Relaxed surfaces of Ca2SiAl2O7 (P-421m)

Miller indices refer to the conventional cell with roughly a = 7.7 Å, c = 5.1 Å. A slab's termination, or an adsorbate's site, needn't be the most stable one. Unless it was free, the lattice is the bulk crystal's, which may come from another functional.

A (101) slab (12 Al, 12 Ca, 42 O and 6 Si atoms), relaxed in r2SCAN:
72
Lattice="7.6058 0 0 0 9.1692 0 0 0 27.9492" pbc="T T F"
O 6.628 6.244 7.368
O 3.81 5.279 7.917
Al 5.156 6.201 8.32
Ca 1.12 2.275 8.389
O 1.083 4.653 8.436
Si 0.025 5.892 8.597
O 6.65 2.22 8.943
Al 2.73 4.777 9.135
O 0.626 7.241 9.203
O 3.002 3.02 9.444
O 4.843 7.528 9.383
Ca 6.584 9.054 9.498
O 6.42 5.199 9.613
O 1.224 0.77 10.122
Al 6.437 3.455 10.121
Ca 2.583 7.962 10.153
O 4.4 1.036 10.679
O 2.755 5.622 10.651
Si 3.76 2.526 10.801
O 4.977 3.551 11.146
O 0.051 3.189 11.384
Ca 4.923 6.024 11.447
Al 1.103 1.791 11.511
O 6.469 8.686 11.767
O 2.648 2.524 12.005
Al 4.879 0.235 12.181
O 3.856 8.007 12.222
Ca 1.266 4.977 12.347
O 1.184 7.54 12.568
Si 0.015 8.624 12.912
O 0.656 0.952 13.026
O 6.516 5.446 13.074
Al 2.728 7.589 13.462
O 4.899 1.202 13.603
Ca 6.421 3.046 13.577
O 3.104 5.85 13.651
O 1.096 3.635 14.347
O 6.907 8.156 14.299
Ca 2.618 1.792 14.372
Al 6.531 6.417 14.487
O 4.459 3.885 14.924
O 2.713 8.56 14.875
Si 3.818 5.383 15.037
O 4.987 6.467 15.381
Ca 5.069 9.03 15.602
O 0.053 6 15.728
Al 1.076 4.603 15.768
O 6.451 2.314 15.944
O 2.666 5.32 16.182
Al 4.906 3.046 16.438
Ca 1.12 7.983 16.503
O 3.854 1.649 16.565
O 1.174 1.286 16.803
Si 7.563 2.311 17.149
O 0.597 3.801 17.27
O 6.558 8.385 17.299
Al 2.634 1.382 17.828
O 5.027 4.067 17.828
Ca 6.386 6.044 17.796
O 2.617 8.807 18.336
O 6.805 1.817 18.506
Ca 2.781 4.952 18.452
O 1.04 6.479 18.566
O 4.429 6.765 18.746
Al 6.533 0.06 18.815
O 2.847 2.617 19.006
Si 3.827 8.114 19.353
O 4.886 0.184 19.513
Ca 4.922 2.562 19.56
Al 1.353 7.806 19.629
O 0.007 8.728 20.032
O 2.825 7.763 20.581

A (100) slab (8 Al, 8 Ca, 28 O and 4 Si atoms), relaxed in r2SCAN:
48
Lattice="5.1211 0 0 0 7.6058 0 0 0 28.7938" pbc="T T F"
O 0.727 2.796 7.622
O 4.065 4.823 7.706
O 3.418 0.77 7.852
Ca 2.574 6.356 7.885
Al 4.952 1.391 8.13
Si 5.077 3.922 8.498
O 0.806 0.125 8.841
O 0.896 4.958 9.407
O 4.435 2.779 9.633
Al 0.054 6.491 9.84
Ca 2.585 1.068 10.066
O 3.477 6.488 10.059
Al 5.028 2.688 11.329
Ca 2.384 5.002 11.403
O 0.873 6.89 11.395
O 1.616 2.676 11.456
O 4.233 1.195 11.915
O 4.227 3.877 12.316
Si 5.112 7.592 12.571
O 4.169 6.456 13.261
Al 4.951 4.882 13.541
O 1.543 4.89 13.613
O 0.969 0.592 13.734
Ca 2.537 2.601 13.682
O 4.152 4.395 15.06
Ca 2.585 6.404 15.112
O 3.578 1.087 15.181
Al 0.17 1.079 15.252
O 0.952 2.653 15.533
Si 0.009 3.789 16.223
O 0.894 0.074 16.478
O 0.888 4.998 16.879
O 3.505 6.479 17.338
Ca 2.737 1.199 17.39
O 4.248 3.087 17.399
Al 0.093 6.491 17.464
O 1.644 2.685 18.735
Ca 2.536 4.87 18.728
Al 5.067 2.688 18.954
O 0.686 6.582 19.16
O 4.225 1.155 19.387
O 4.315 3.928 19.953
Si 0.044 0.119 20.295
Al 0.169 5.194 20.664
Ca 2.547 2.553 20.909
O 1.703 4.573 20.941
O 1.056 1.02 21.088
O 4.394 6.599 21.172

A (211) slab (16 Al, 16 Ca, 56 O and 8 Si atoms), relaxed in r2SCAN with the first 39 atoms held:
96
Lattice="9.1692 0 0 3.4489 11.403 0 0 0 26.3075" pbc="T T F"
O 9.725 6.259 11.155
O 4.252 10.514 11.341
Al 1.28 0.781 11.362
Ca 2.956 6.705 11.448
O 8.659 8.999 11.527
Al 4.285 3.601 11.731
Ca 6.198 9.15 11.707
O 3.007 0.686 11.8
Si 6.603 5.376 11.846
Ca 7.096 1.505 11.898
Al 8.772 7.317 12.109
Al 12.076 9.805 12.181
O 9.497 1.846 12.309
Ca 10.163 4.143 12.329
O 7.045 6.892 12.251
O 7.702 4.339 12.459
O 5.14 4.99 12.452
O 3.666 8.446 13.053
O 11.115 10.858 13.131
O 3.526 2.883 13.177
Si 3.449 1.257 13.262
O 2.386 5.705 13.622
O 4.913 0.697 13.712
O 9.249 7.522 13.767
O 6.865 9.424 13.988
O 7.112 2.276 14.175
Al 7.589 3.946 14.196
Ca 9.265 9.87 14.282
O 2.35 0.761 14.36
Ca 9.058 0.912 14.541
O 9.316 3.851 14.634
Al 10.594 6.766 14.564
Ca 4.236 4.67 14.731
Si 3.743 8.541 14.679
Al 5.912 10.482 14.942
Al 5.767 1.567 15.014
O 6.636 5.011 15.142
O 4.185 10.057 15.085
Ca 7.303 7.308 15.163
O 3.433 8.256 7.672
O 4.903 5.823 7.898
O 8.768 0.738 8.057
O 5.694 1.226 8.073
O 3.529 3.01 8.39
Si 3.684 6.862 8.352
O 7.342 7.261 8.485
Ca 5.631 3.384 8.656
O 2.387 5.898 8.694
Al 7.677 8.909 8.73
Al 7.115 0.782 8.833
O 9.883 3.596 8.75
Ca 4.161 10.012 8.881
Si 9.331 2.043 8.993
O 9.366 8.92 8.984
Al 2.468 4.087 9.111
Ca 9.267 6.024 9.056
Al 5.958 6.462 9.14
O 6.5 9.994 9.239
Ca 3.877 1.053 9.466
O 1.422 1.28 9.688
O 7.867 2.211 9.722
O 4.557 7.329 9.821
O 6.62 5.247 10.186
O 10.113 11.099 10.206
Si 9.833 9.506 10.443
O 5.233 2.527 10.789
O 2.881 4.294 10.83
O 11.259 8.871 10.873
O 4.836 7.465 15.197
O 11.414 8.204 15.168
O 4.76 2.65 15.837
O 6.473 0.222 15.894
O 9.676 6.074 15.905
Si 9.778 4.474 16.124
O 8.771 8.895 16.214
O 2.144 4.012 16.376
O 6.326 10.738 16.61
O 0.545 1.188 16.849
Ca 2.958 1.834 17.014
Al 4.925 7.307 17.07
O 8.671 3.83 17.188
O 4.502 5.589 17.155
Al 7.549 9.583 17.219
O 6.505 8.086 17.345
Al 8.505 2.157 17.496
Ca 5.719 3.752 17.608
Ca 10.679 7.925 17.604
Ca 4.105 10.362 17.634
Si 9.929 11.399 17.558
O 3.7 8.307 17.663
Al 2.991 4.837 17.894
O 6.943 1.614 17.988
O 11.1 10.427 17.993
O 8.469 10.925 18.082
O 3.726 3.344 18.444
O 1.837 5.934 18.424

A (111) slab (24 Al, 24 Ca, 84 O and 12 Si atoms), relaxed in r2SCAN with the first 58 atoms held:
144
Lattice="9.1692 0 0 3.4489 17.4233 0 0 0 26.1461" pbc="T T F"
O 0.736 1.089 10.999
Al 2.463 1.537 11.002
O 2.35 3.317 10.999
O 7.045 9.8 10.999
Al 8.772 10.248 11.002
O 8.659 12.029 10.999
Ca 9.058 3.401 11.219
Ca 6.198 12.112 11.219
O 7.112 4.81 11.316
O 4.252 13.521 11.316
Al 5.767 3.866 11.879
Al 7.589 6.382 11.879
O 2.386 8.232 11.908
Al 2.907 12.578 11.879
Al 4.729 15.094 11.879
O 8.695 16.944 11.908
O 6.526 2.298 12.262
O 9.316 6.15 12.262
O 3.666 11.01 12.262
O 6.456 14.862 12.262
O 2.94 1.191 12.636
Ca 4.236 6.893 12.621
O 9.249 9.903 12.636
Ca 10.545 15.604 12.621
Al 4.285 0.217 13.145
O 4.806 4.553 13.12
O 6.636 7.081 13.12
Al 10.594 8.929 13.145
O 11.115 13.265 13.12
O 3.776 15.793 13.12
O 9.725 2.918 13.465
O 6.865 11.629 13.465
Si 6.603 1.858 13.831
Si 9.758 6.214 13.831
Si 3.743 10.57 13.831
Si 6.898 14.926 13.831
Ca 0.994 0.535 13.887
Ca 2.956 3.244 13.887
Ca 7.303 9.247 13.887
Ca 9.265 11.956 13.887
O 7.702 0.678 14.074
O 2.052 5.538 14.074
O 4.842 9.39 14.074
O 8.361 14.25 14.074
O 5.14 1.297 14.279
O 9.835 7.78 14.279
O 2.28 10.008 14.279
O 6.975 16.491 14.279
O 7.045 3.16 14.708
Al 8.772 3.608 14.711
O 8.659 5.388 14.708
O 4.185 11.872 14.708
Al 5.912 12.32 14.711
O 5.799 14.1 14.708
Ca 6.198 5.472 14.927
Ca 3.338 14.184 14.927
O 4.252 6.881 15.025
O 10.561 15.593 15.025
O 0.787 2.792 7.345
O 6.819 11.631 7.331
Ca 2.698 1.388 7.866
Al 8.799 1.859 8.233
Al 1.344 4.191 8.221
Al 5.901 10.531 8.252
Al 7.569 12.837 8.256
O 5.27 5.907 8.431
O 0.5 0.398 8.532
O 2.979 3.745 8.539
O 9.246 12.852 8.549
O 11.794 14.934 8.466
O 6.475 8.959 8.555
O 2.866 7.866 8.862
O 9.134 16.64 8.855
Ca 7.056 5.041 9.006
Ca 4.103 13.501 8.993
O 7.596 2.53 9.169
O 9.462 5.057 9.172
Al 4.198 6.897 9.306
O 4.737 11.219 9.273
O 6.573 13.778 9.265
Al 10.501 15.656 9.279
O 3.407 0.844 9.744
O 9.821 9.517 9.905
Si 3.484 4.124 10.1
Ca 10.262 7.304 10.125
Si 6.561 8.484 10.108
Ca 2.922 9.76 10.112
Si 9.739 12.91 10.098
Si 3.747 17.203 10.082
Ca 5.916 1.028 10.2
Ca 7.495 15.776 10.191
O 7.654 7.277 10.332
O 11.225 12.289 10.34
O 4.908 3.401 10.39
O 4.843 16.055 10.387
O 11.377 16.848 10.436
O 3.404 5.679 10.469
O 9.738 14.502 10.53
O 5.098 7.926 10.554
O 2.21 1.633 15.609
Al 2.926 5.928 15.606
Al 4.726 8.44 15.599
O 8.64 10.441 15.639
Al 9.256 14.619 15.572
Al 11.1 17.139 15.569
O 3.754 4.396 16.01
O 6.425 8.134 16.008
O 10.123 13.157 16.009
O 3.608 16.762 15.974
Ca 3.983 0.409 16.367
O 9.119 3.284 16.389
O 6.356 12.075 16.372
Ca 10.51 8.934 16.479
O 1.846 6.626 16.695
O 3.688 9.218 16.682
O 8.367 15.386 16.848
O 6.71 0.364 16.86
Al 7.694 11.067 16.949
Al 1.312 2.328 16.954
Ca 6.927 2.647 17.145
O 6.861 4.966 17.184
Ca 9.161 5.722 17.228
Ca 6.411 14.262 17.196
Ca 4.228 11.163 17.318
O 4.204 13.598 17.33
O 4.706 2.379 17.459
Si 3.776 3.71 17.533
Si 7.043 8.335 17.546
Si 4.207 16.974 17.514
O 8.573 7.86 17.555
Si 10.098 12.552 17.561
O 5.708 16.413 17.578
O 11.177 11.413 17.757
O 0.55 1.081 17.943
O 6.815 9.901 17.928
O 8.556 12.273 17.944
O 2.254 3.389 17.955
Al 5.735 5.791 18.165
Al 3.053 14.37 18.238
Ca 9.823 16.188 18.301
O 6.105 7.394 18.533
O 10.584 13.939 18.466
O 12.291 16.067 18.464
O 4.401 4.83 18.563

A (301) slab (20 Al, 20 Ca, 70 O and 10 Si atoms), relaxed in r2SCAN:
120
Lattice="7.6058 0 0 0 17.1428 0 0 0 25.7032" pbc="T T F"
O 6.561 8.915 7.61
Ca 6.777 12.361 7.961
Ca 1.691 0.785 8.058
O 0.257 2.591 8.078
Al 1.518 4.002 8.142
O 0.123 16.363 8.09
O 4.779 17.102 8.061
O 0.004 5.068 8.235
O 1.069 13.442 8.206
O 4.694 14.249 8.286
O 2.845 2.675 8.424
Al 5.134 9.485 8.426
O 3.894 8.344 8.623
O 0.626 10.706 8.559
O 4.8 11.154 8.583
O 2.578 5.253 8.705
Al 1.033 15.073 8.711
Si 4.237 15.797 8.704
Si 7.598 9.269 8.807
Al 6.77 3.716 8.92
O 2.627 15.848 8.933
Ca 2.515 11.867 8.978
Ca 4.529 6.123 9.136
O 5.045 3.832 9.308
O 1.053 8.173 9.329
Ca 6.506 0.282 9.592
Si 3.763 2.896 9.748
Al 2.683 8.583 9.847
Al 4.971 13.883 9.981
O 6.409 9.332 10.063
Ca 0.969 5.952 10.195
O 6.475 13.033 10.203
O 1.122 0.969 10.367
O 4.821 15.618 10.359
O 4.467 1.588 10.487
O 7.482 3.694 10.539
O 0.616 15.049 10.504
O 6.29 6.489 10.729
O 2.733 10.1 10.669
O 3.803 12.911 10.763
O 2.7 3.387 10.94
O 3.081 7.221 10.933
Al 1.102 2.561 11.014
Si 0.019 13.707 11.145
Ca 4.891 10.868 11.208
Ca 2.352 16.496 11.307
Al 6.374 8.063 11.378
O 1.17 12.604 11.454
Al 2.721 13.163 12.088
Al 4.818 1.563 12.237
O 4.906 8.662 12.236
O 6.361 0.636 12.304
Ca 6.483 4.666 12.396
Si 3.731 7.518 12.403
Ca 1.271 10.315 12.436
O 7.575 8.338 12.645
O 6.889 14.081 12.56
O 0.653 2.534 12.747
O 1.068 5.632 12.651
O 2.748 14.707 12.826
O 6.551 11.143 12.877
O 4.456 6.172 12.956
O 3.772 0.368 13.058
O 4.871 3.074 13.052
O 3.086 11.768 13.143
Si 7.534 1.188 13.3
Ca 2.68 4.041 13.307
Ca 5.074 15.534 13.267
O 2.558 8.07 13.399
O 1.103 0.045 13.468
Al 1.015 7.143 13.466
Al 6.524 12.687 13.615
O 4.973 13.245 14.249
Al 2.571 0.644 14.325
Ca 6.155 9.353 14.396
Ca 1.088 14.982 14.496
Si 3.822 12.142 14.558
Al 4.905 6.146 14.689
O 6.884 1.485 14.77
O 6.503 5.32 14.764
O 0 12.938 14.94
O 2.487 2.217 14.974
O 6.536 15.749 15.034
O 3.679 5.012 15.164
O 0.665 7.119 15.216
O 4.419 10.8 15.199
O 4.925 7.738 15.336
O 1.018 10.232 15.344
Ca 4.771 2.755 15.508
O 2.672 12.816 15.5
O 2.606 16.518 15.64
Al 1.169 11.966 15.722
Al 6.486 0.123 15.856
Si 7.566 5.81 15.955
Ca 2.703 8.425 16.111
O 4.856 0.534 16.374
O 1.243 4.875 16.395
Ca 0.726 2.584 16.568
Ca 6.318 13.982 16.725
Al 2.968 4.99 16.783
O 6.43 10.002 16.77
Si 3.795 16.581 16.897
O 6.381 3.453 16.998
Si 0.434 10.052 16.999
Al 4.836 10.777 16.992
O 0.091 0.363 17.08
O 0.997 14.695 17.12
O 4.429 15.143 17.144
O 6.648 6.032 17.279
Al 1.331 16.364 17.277
O 0.891 11.6 17.417
O 3.807 3.639 17.469
O 4.872 12.407 17.497
Al 5.321 4.704 17.561
O 4.059 6.116 17.625
Ca 5.494 7.921 17.645
O 0.976 8.747 17.643
O 3.926 9.486 17.613
Ca 2.974 13.489 17.743
O 2.758 16.934 18.094

A (201) slab (16 Al, 16 Ca, 56 O and 8 Si atoms), relaxed in r2SCAN with the first 38 atoms held:
96
Lattice="7.6058 0 0 0 12.7573 0 0 0 27.1144" pbc="T T F"
Ca 4.985 9.511 11.407
Ca 6.423 3.257 11.5
O 3.803 11.602 11.487
O 0.709 0.996 11.654
O 1.104 4.029 11.975
Si 3.803 5.956 12.031
O 4.951 7.113 12.007
Si 0 12.334 12.031
O 4.906 1.503 12.087
O 1.149 11.177 12.054
O 4.512 4.536 12.407
Ca 2.62 2.275 12.561
O 0 6.687 12.574
Ca 1.183 8.779 12.654
Al 2.704 11.572 12.833
Al 1.098 5.408 12.992
O 2.654 6.267 13.145
O 6.502 9.457 13.256
O 6.897 12.384 13.498
O 3.094 10.017 13.616
O 2.699 0.187 13.858
O 6.457 3.376 13.969
Al 4.901 4.235 14.122
Al 6.507 10.829 14.282
Ca 4.985 0.865 14.46
O 3.803 2.957 14.54
Ca 6.423 7.369 14.553
O 0.709 5.107 14.707
O 1.104 8.141 15.028
O 1.149 2.531 15.107
Si 0 3.688 15.084
O 4.906 5.615 15.14
Si 3.803 10.067 15.084
O 4.951 11.224 15.06
O 4.512 8.648 15.461
Ca 2.62 6.386 15.614
O 0 10.799 15.627
Ca 1.183 0.133 15.707
O 6.554 7.909 7.635
O 1.975 1.693 7.849
O 4.594 2.884 8.25
O 2.602 4.359 8.174
Si 2.917 2.807 8.466
O 3.882 7.362 8.489
Al 5.148 8.491 8.482
Ca 4.62 5.237 8.642
O 0.698 9.603 8.738
Al 5.764 1.811 8.833
Si 0.041 8.165 8.82
Ca 6.764 11.338 8.854
O 4.814 10.063 9.004
O 1.081 6.966 9.143
O 5.123 0.331 9.286
O 0.997 12.384 9.281
O 7.259 2.38 9.41
Al 1.176 1.303 9.578
Ca 2.486 10.778 9.616
Ca 1.071 4.635 9.759
Al 2.677 7.412 9.754
O 2.529 2.483 10.078
O 6.532 8.114 10.119
O 6.381 5.238 10.228
O 3.12 5.861 10.557
O 2.709 8.741 10.834
Al 4.953 0.084 11.056
O 6.401 11.782 11.087
Al 6.467 6.673 11.204
Al 2.664 2.971 15.91
O 2.599 10.62 16.027
Al 1.15 9.56 16.059
O 6.512 0.903 16.28
O 6.923 3.782 16.558
O 2.578 4.406 16.887
O 2.729 1.53 16.995
O 6.331 7.16 17.037
Al 6.479 2.231 17.361
Ca 4.874 5.009 17.355
Al 4.979 8.34 17.536
Ca 6.289 11.623 17.498
O 3.456 7.264 17.705
O 1.32 9.313 17.829
O 4.8 10.017 17.834
O 4.884 2.678 17.971
O 1.012 12.338 18.111
Si 3.844 1.479 18.295
Al 1.961 7.833 18.281
Ca 2.961 11.063 18.26
O 4.501 0.041 18.376
Ca 0.817 4.407 18.473
Al 1.345 1.153 18.632
O 0.079 2.282 18.626
Si 6.719 6.837 18.648
O 6.405 5.285 18.94
O 0.791 6.76 18.865
O 5.778 7.951 19.265
O 2.751 1.735 19.48

A (320) slab (20 Al, 20 Ca, 70 O and 10 Si atoms), relaxed in r2SCAN with the first 42 atoms held:
120
Lattice="5.1211 0 0 0 27.4231 0 0 0 25.4031" pbc="T T F"
Si 0 4.219 11.002
O 4.21 17.931 11.002
O 1.58 19.461 11.308
Al 4.987 19.454 11.307
O 4.206 26.416 11.296
Ca 2.482 1.383 11.472
Al 0.134 12.352 11.471
O 3.541 12.351 11.478
O 0.915 5.446 11.565
Ca 2.639 21.564 11.729
O 4.206 15.329 11.885
O 0.915 10.841 12.01
O 0.915 8.144 12.104
Si 0 9.493 12.057
O 0.911 23.204 12.057
O 4.206 3.656 12.229
Ca 2.639 24.844 12.385
O 0.915 13.539 12.549
Al 0.134 6.633 12.643
O 3.541 6.634 12.636
Ca 2.482 17.603 12.642
O 4.206 19.993 12.818
O 1.58 26.948 12.806
Al 4.987 26.955 12.807
O 4.21 1.055 13.112
Si 0 14.766 13.112
O 1.58 2.585 13.418
Al 4.987 2.578 13.416
O 4.206 9.54 13.406
Ca 2.482 11.93 13.581
Al 0.134 22.9 13.58
O 3.541 22.898 13.587
O 0.915 15.993 13.674
Ca 2.639 4.689 13.838
O 4.206 25.876 13.994
O 0.915 21.389 14.119
O 0.911 6.328 14.166
O 0.915 18.691 14.214
Si 0 20.04 14.166
O 4.206 14.204 14.339
Ca 2.639 7.968 14.494
O 0.915 24.087 14.659
O 0.431 13.927 7.456
O 1.072 2.113 7.794
O 1.474 16.507 7.825
Si 0.422 15.392 8.023
O 4.195 22.024 7.961
Ca 2.453 0.311 8.089
O 4.752 10.773 8.356
Al 4.873 12.562 8.44
O 0.749 19.778 8.407
Ca 2.424 3.731 8.622
Ca 2.743 23.454 8.619
O 3.922 26.183 8.615
O 1.672 5.777 8.691
O 3.244 12.98 8.682
O 4.376 7.625 8.806
Al 0.071 6.164 8.907
Si 5.115 21.09 8.886
Al 5.078 9.253 9.113
Al 0.15 1.789 9.209
O 4.441 15.688 9.171
Ca 2.186 18.343 9.237
O 3.553 1.826 9.378
O 1.607 9.066 9.477
Ca 2.583 11.102 9.618
O 1.086 22.213 9.568
O 0.812 0.2 9.732
O 4.276 4.865 9.731
Si 4.959 26.243 9.841
O 0.79 12.736 9.926
O 0.86 24.975 9.858
Ca 2.649 14.298 10.254
O 4.228 20.652 10.25
O 0.89 2.975 10.403
Ca 2.621 7.412 10.387
Al 0.189 23.427 10.495
O 3.596 23.56 10.649
Al 5 16.423 10.684
O 4.169 9.42 10.764
O 1.585 16.419 10.827
Ca 2.428 0.674 14.741
O 3.5 17.106 14.662
Al 0.081 17.197 14.703
O 4.261 3.265 14.904
Al 4.801 10.152 14.919
Si 5.097 25.308 15.235
O 4.151 11.692 15.313
O 1.334 9.719 15.397
Ca 2.446 15.253 15.532
O 1.587 12.905 15.565
Al 5.003 13.221 15.609
O 4.215 20.002 15.556
Al 0.176 6.1 15.712
O 3.582 6.202 15.7
Ca 2.586 22.823 15.754
O 0.811 26.588 15.832
O 0.973 4.591 16.213
O 4.191 9.183 16.289
O 0.704 16.659 16.283
Si 5.013 3.311 16.375
Ca 2.512 18.397 16.41
O 4.181 24.633 16.401
O 0.765 1.939 16.518
O 3.42 0.427 16.648
Al 5.056 0.43 16.638
O 0.97 7.347 16.78
Si 0.625 8.927 16.839
Ca 2.501 11.284 16.948
Al 5.077 20.695 16.935
O 4.586 14.113 17.041
Al 4.677 15.823 17.272
O 1.383 19.967 17.318
O 4.197 22.071 17.376
Ca 2.644 5.293 17.48
O 3.187 16.511 17.52
Al 5.048 23.557 17.456
O 4.077 3.753 17.582
O 1.562 23.544 17.583
O 1.157 9.849 17.994
